Relaxed structures from a DFT study of vanadium on W's site in free-standing monolayer 2H-WS2

They can include metastable forms and reference structures, such as a clean host or a free molecule. Learned potentials proposed many of the starting structures, and made any amorphous part.

A slab (S72VW35, charge -1), relaxed in rev-vdW-DF2:
108
Lattice="19.0394 0 0 -9.5197 16.4886 0 0 0 19" pbc="T T F"
S 3.168 1.829 7.926
S 6.344 1.83 7.926
S 9.52 1.83 7.926
S 12.696 1.83 7.926
S 15.872 1.829 7.925
S -1.583 4.575 7.924
S 1.582 4.575 7.924
S 4.756 4.578 7.926
S 7.931 4.579 7.926
S 11.108 4.579 7.926
S 14.283 4.579 7.926
S -3.172 7.328 7.925
S 0 7.328 7.925
S 3.171 7.327 7.926
S 6.345 7.329 7.926
S 9.519 7.33 7.926
S 12.694 7.329 7.926
S -4.76 10.079 7.925
S -1.586 10.077 7.925
S 1.587 10.076 7.925
S 4.76 10.078 7.925
S 7.932 10.08 7.926
S 11.107 10.08 7.926
S -6.349 12.831 7.924
S -3.174 12.825 7.925
S 0 12.824 7.925
S 3.174 12.825 7.925
S 6.349 12.831 7.924
S 9.52 12.831 7.925
S -4.766 15.571 7.924
S -1.588 15.571 7.925
S 1.588 15.572 7.925
S 4.767 15.572 7.923
S 0 1.789 7.955
S -7.97 15.594 7.955
S 7.971 15.594 7.955
V 0 0 9.5
W -1.582 2.744 9.5
W 1.583 2.744 9.5
W 4.756 2.746 9.5
W 7.932 2.746 9.5
W 11.108 2.746 9.5
W 14.283 2.746 9.5
W -3.169 5.495 9.5
W 0 5.495 9.5
W 3.168 5.495 9.5
W 6.343 5.496 9.5
W 9.519 5.496 9.5
W 12.695 5.496 9.5
W -4.758 8.246 9.5
W -1.586 8.245 9.5
W 1.585 8.245 9.5
W 4.757 8.245 9.5
W 7.932 8.246 9.5
W 11.107 8.246 9.5
W -6.346 10.997 9.5
W -3.173 10.993 9.5
W 0 10.992 9.5
W 3.173 10.993 9.5
W 6.345 10.997 9.5
W 9.519 10.997 9.5
W -7.935 13.746 9.5
W -4.76 13.741 9.5
W -1.586 13.739 9.5
W 1.587 13.739 9.5
W 4.761 13.741 9.499
W 7.935 13.746 9.5
W -6.352 16.487 9.5
W -3.176 16.485 9.5
W 0 16.486 9.5
W 3.177 16.485 9.5
W 6.352 16.487 9.499
S 0 1.788 11.045
S -7.971 15.594 11.045
S 7.971 15.594 11.044
S 3.168 1.829 11.075
S 6.344 1.83 11.074
S 9.52 1.83 11.074
S 12.696 1.83 11.074
S 15.872 1.829 11.074
S -1.583 4.575 11.076
S 1.582 4.575 11.076
S 4.756 4.578 11.074
S 7.932 4.579 11.074
S 11.108 4.579 11.074
S 14.283 4.579 11.074
S -3.172 7.327 11.075
S 0 7.328 11.075
S 3.171 7.327 11.075
S 6.345 7.329 11.074
S 9.52 7.33 11.074
S 12.694 7.329 11.074
S -4.76 10.078 11.075
S -1.586 10.077 11.075
S 1.587 10.077 11.075
S 4.76 10.079 11.075
S 7.932 10.08 11.074
S 11.106 10.08 11.074
S -6.349 12.831 11.076
S -3.173 12.824 11.075
S 0.001 12.824 11.075
S 3.174 12.825 11.074
S 6.349 12.831 11.076
S 9.52 12.831 11.075
S -4.767 15.572 11.077
S -1.588 15.571 11.075
S 1.588 15.571 11.074
S 4.767 15.571 11.076

A slab (S162VW80, charge -1), relaxed in r2SCAN+rVV10:
243
Lattice="28.5298 0 0 -14.2649 24.7075 0 0 0 19" pbc="T T F"
S 3.165 1.827 7.939
S 6.338 1.828 7.939
S 9.51 1.83 7.937
S 12.68 1.83 7.937
S 15.85 1.83 7.937
S 19.02 1.83 7.938
S 22.193 1.828 7.938
S 25.365 1.827 7.938
S -1.581 4.571 7.937
S 1.581 4.571 7.937
S 4.752 4.574 7.939
S 7.924 4.575 7.938
S 11.095 4.575 7.937
S 14.265 4.575 7.937
S 17.435 4.575 7.937
S 20.605 4.575 7.938
S 23.778 4.574 7.938
S -3.169 7.32 7.938
S 0 7.32 7.938
S 3.169 7.32 7.938
S 6.339 7.321 7.938
S 9.51 7.321 7.937
S 12.68 7.321 7.937
S 15.85 7.321 7.937
S 19.02 7.321 7.937
S 22.19 7.321 7.938
S -4.755 10.066 7.937
S -1.585 10.066 7.937
S 1.585 10.066 7.937
S 4.755 10.066 7.937
S 7.925 10.066 7.937
S 11.095 10.066 7.937
S 14.265 10.066 7.937
S 17.435 10.066 7.937
S 20.605 10.066 7.937
S -6.34 12.811 7.937
S -3.17 12.811 7.937
S 0 12.811 7.937
S 3.17 12.811 7.937
S 6.34 12.811 7.937
S 9.51 12.811 7.937
S 12.68 12.811 7.937
S 15.85 12.811 7.937
S 19.02 12.811 7.937
S -7.925 15.557 7.937
S -4.755 15.557 7.937
S -1.585 15.557 7.937
S 1.585 15.557 7.937
S 4.755 15.557 7.937
S 7.925 15.557 7.937
S 11.095 15.557 7.937
S 14.265 15.557 7.938
S 17.435 15.557 7.937
S -9.51 18.303 7.938
S -6.34 18.302 7.937
S -3.17 18.302 7.937
S 0 18.302 7.937
S 3.17 18.302 7.937
S 6.34 18.302 7.937
S 9.51 18.303 7.938
S 12.679 18.305 7.939
S 15.85 18.305 7.939
S -7.925 21.047 7.938
S -4.755 21.047 7.937
S -1.585 21.047 7.937
S 1.585 21.047 7.937
S 4.755 21.047 7.937
S 7.926 21.047 7.937
S -11.097 21.053 7.937
S 11.097 21.053 7.936
S 14.265 21.053 7.938
S -9.516 23.791 7.937
S -6.341 23.792 7.938
S -3.17 23.792 7.937
S 0 23.792 7.937
S 3.17 23.792 7.937
S 6.341 23.792 7.938
S 9.516 23.791 7.936
S 0 1.789 7.967
S -12.715 23.812 7.967
S 12.715 23.813 7.967
V 0 0 9.5
W 3.166 -0.002 9.5
W 9.51 0 9.5
W 12.68 0 9.5
W 15.85 0 9.5
W 19.02 -0.001 9.5
W 25.364 -0.001 9.499
W -1.581 2.742 9.5
W 1.582 2.741 9.5
W 4.752 2.743 9.5
W 7.924 2.744 9.5
W 11.095 2.745 9.5
W 14.265 2.745 9.5
W 17.435 2.745 9.5
W 20.606 2.744 9.5
W 23.778 2.744 9.5
W -3.166 5.49 9.5
W 0 5.49 9.5
W 3.165 5.489 9.5
W 6.338 5.49 9.5
W 9.51 5.491 9.5
W 12.68 5.491 9.5
W 15.85 5.491 9.5
W 19.02 5.491 9.5
W 22.191 5.49 9.5
W -4.754 8.236 9.5
W -1.585 8.236 9.5
W 1.584 8.236 9.5
W 4.754 8.236 9.5
W 7.925 8.236 9.5
W 11.095 8.236 9.5
W 14.265 8.236 9.5
W 17.435 8.236 9.5
W 20.605 8.236 9.5
W -6.34 10.981 9.5
W -3.17 10.981 9.5
W 0 10.981 9.5
W 3.17 10.981 9.5
W 6.34 10.981 9.5
W 9.51 10.981 9.5
W 12.68 10.981 9.5
W 15.85 10.981 9.5
W 19.02 10.981 9.5
W -7.925 13.726 9.5
W -4.755 13.726 9.5
W -1.585 13.726 9.5
W 1.585 13.726 9.5
W 4.755 13.726 9.5
W 7.925 13.726 9.5
W 11.095 13.726 9.5
W 14.265 13.726 9.5
W 17.435 13.726 9.5
W -9.51 16.472 9.5
W -6.34 16.472 9.5
W -3.17 16.472 9.5
W 0 16.472 9.5
W 3.17 16.472 9.5
W 6.34 16.472 9.5
W 9.51 16.472 9.5
W 12.679 16.473 9.5
W 15.85 16.473 9.5
W -11.094 19.221 9.5
W -7.925 19.217 9.5
W -4.755 19.217 9.5
W -1.585 19.217 9.5
W 1.585 19.217 9.5
W 4.755 19.217 9.5
W 7.925 19.217 9.5
W 11.094 19.221 9.5
W 14.264 19.221 9.5
W -12.682 21.967 9.5
W -9.511 21.963 9.5
W -6.34 21.962 9.5
W -3.17 21.962 9.5
W 0 21.962 9.5
W 3.17 21.962 9.5
W 6.34 21.962 9.5
W 9.511 21.963 9.499
W 12.682 21.966 9.5
W -7.928 24.704 9.5
W 7.928 24.704 9.5
S 0 1.789 11.033
S -12.715 23.813 11.033
S 12.716 23.813 11.033
S 3.165 1.827 11.062
S 6.338 1.828 11.062
S 9.51 1.83 11.062
S 12.68 1.83 11.062
S 15.85 1.83 11.062
S 19.02 1.83 11.062
S 22.193 1.828 11.061
S 25.365 1.827 11.061
S -1.581 4.571 11.063
S 1.581 4.57 11.064
S 4.752 4.574 11.062
S 7.924 4.575 11.062
S 11.095 4.575 11.062
S 14.265 4.575 11.062
S 17.435 4.575 11.062
S 20.605 4.575 11.062
S 23.778 4.574 11.061
S -3.169 7.32 11.062
S 0 7.32 11.062
S 3.168 7.32 11.062
S 6.339 7.321 11.062
S 9.51 7.321 11.062
S 12.68 7.321 11.062
S 15.85 7.321 11.062
S 19.02 7.321 11.062
S 22.19 7.321 11.062
S -4.755 10.066 11.062
S -1.585 10.066 11.062
S 1.585 10.066 11.062
S 4.755 10.066 11.062
S 7.925 10.066 11.062
S 11.095 10.066 11.062
S 14.265 10.066 11.062
S 17.435 10.066 11.062
S 20.605 10.066 11.062
S -6.34 12.811 11.062
S -3.17 12.811 11.062
S 0 12.811 11.062
S 3.17 12.811 11.062
S 6.34 12.811 11.062
S 9.51 12.811 11.062
S 12.68 12.811 11.062
S 15.85 12.811 11.062
S 19.02 12.811 11.062
S -7.925 15.557 11.062
S -4.755 15.557 11.062
S -1.585 15.557 11.062
S 1.585 15.557 11.062
S 4.755 15.557 11.062
S 7.925 15.557 11.062
S 11.095 15.557 11.062
S 14.265 15.557 11.062
S 17.435 15.557 11.062
S -9.51 18.303 11.062
S -6.34 18.302 11.062
S -3.17 18.302 11.062
S 0 18.302 11.062
S 3.17 18.302 11.062
S 6.34 18.302 11.062
S 9.51 18.303 11.062
S 12.679 18.305 11.061
S 15.85 18.305 11.061
S -7.925 21.047 11.062
S -4.755 21.047 11.062
S -1.585 21.047 11.062
S 1.585 21.047 11.062
S 4.755 21.047 11.062
S 7.926 21.047 11.062
S -11.097 21.053 11.064
S 11.097 21.053 11.063
S 14.265 21.053 11.062
S -9.516 23.791 11.064
S -6.341 23.792 11.062
S -3.17 23.792 11.062
S 0 23.792 11.062
S 3.17 23.792 11.062
S 6.341 23.792 11.062
S 9.516 23.791 11.063
